Relaxed crystal structures

Na3POS3 (Cmc21), relaxed in r2SCAN:
{"group": "Cmc2_1", "cell": {"a": 9.51, "b": 11.568, "c": 5.89}, "sites": [["Na", "4a", 0, 0.1293, 0], ["Na", "8b", 0.202, 0.3825, 0.0459], ["P", "4a", 0, 0.2942, 0.4355], ["O", "4a", 0, 0.3033, 0.1765], ["S", "4a", 0, 0.1199, 0.5208], ["S", "8b", 0.1792, 0.3674, 0.5626]]}

Ag2PbP2O7 (P-1), relaxed in r2SCAN:
{"group": "P-1", "cell": {"a": 5.333, "b": 6.976, "c": 10.257, "alpha": 106.1, "beta": 91.84, "gamma": 112.56}, "sites": [["Ag", "2i", 0.0915, 0.2752, 0.0301], ["Ag", "2i", 0.3246, 0.5717, 0.8191], ["Pb", "2i", 0.1455, 0.1395, 0.3696], ["P", "2i", 0.2791, 0.6623, 0.3626], ["P", "2i", 0.5068, 0.8858, 0.1645], ["O", "2i", 0.0308, 0.7131, 0.3392], ["O", "2i", 0.2366, 0.431, 0.274], ["O", "2i", 0.1956, 0.0307, 0.8602], ["O", "2i", 0.3124, 0.6776, 0.0548], ["O", "2i", 0.3827, 0.7087, 0.5112], ["O", "2i", 0.3986, 0.0647, 0.1944], ["O", "2i", 0.473, 0.1743, 0.6944]]}

Na6Pb3P4S16 (R3m), relaxed in r2SCAN:
{"group": "R3m", "cell": {"a": 19.495, "c": 6.202}, "sites": [["Na", "18c", 0.0207, 0.2365, 0], ["Pb", "9b", 0.2448, 0.7552, 0.1314], ["P", "3a", 0, 0, 0.7834], ["P", "9b", 0.1581, 0.8419, 0.4397], ["S", "3a", 0, 0, 0.4536], ["S", "9b", 0.0991, 0.9009, 0.3648], ["S", "9b", 0.169, 0.831, 0.7642], ["S", "9b", 0.2755, 0.7245, 0.5563], ["S", "18c", 0.0973, 0.3661, 0.3007]]}

Ba2PN3 (Cmce), relaxed in r2SCAN:
{"group": "Cmce", "cell": {"a": 5.514, "b": 11.547, "c": 12.625}, "sites": [["Ba", "8f", 0, 0.0529, 0.1425], ["Ba", "8f", 0, 0.1411, 0.5755], ["P", "8f", 0, 0.2406, 0.3265], ["N", "8e", 0.25, 0.2774, 0.25], ["N", "8f", 0, 0.1016, 0.3509], ["N", "8f", 0, 0.1753, 0.9293]]}

CsPbPS4 (Pnma), relaxed in r2SCAN:
{"group": "Pnma", "cell": {"a": 18.023, "b": 6.843, "c": 6.563}, "sites": [["Cs", "4c", 0.2106, 0.25, 0.0105], ["Pb", "4c", 0.4818, 0.25, 0.7836], ["P", "4c", 0.4097, 0.25, 0.2795], ["S", "4c", 0.0204, 0.25, 0.1466], ["S", "4c", 0.3447, 0.25, 0.5336], ["S", "8d", 0.1118, 0.5092, 0.6034]]}

RbPbPS4 (P212121), relaxed in r2SCAN:
{"group": "P2_12_12_1", "cell": {"a": 6.591, "b": 6.797, "c": 17.329}, "sites": [["Rb", "4a", -0.0086, 0.0042, 0.0396], ["Pb", "4a", 0.2168, 0.5321, 0.729], ["P", "4a", 0.22, 0.013, 0.3451], ["S", "4a", 0.0343, 0.5054, 0.0881], ["S", "4a", 0.0998, 0.7528, 0.8721], ["S", "4a", 0.1134, 0.2367, 0.863], ["S", "4a", 0.146, 0.0405, 0.2297]]}

AgTi2(PO4)3 (R-3c), relaxed in r2SCAN:
{"group": "R-3c", "cell": {"a": 8.536, "c": 22.075}, "sites": [["Ag", "6b", 0, 0, 0], ["Ti", "12c", 0, 0, 0.1455], ["P", "18e", 0.2859, 0, 0.25], ["O", "36f", 0.1712, 0.9731, 0.1935], ["O", "36f", 0.1935, 0.165, 0.0902]]}
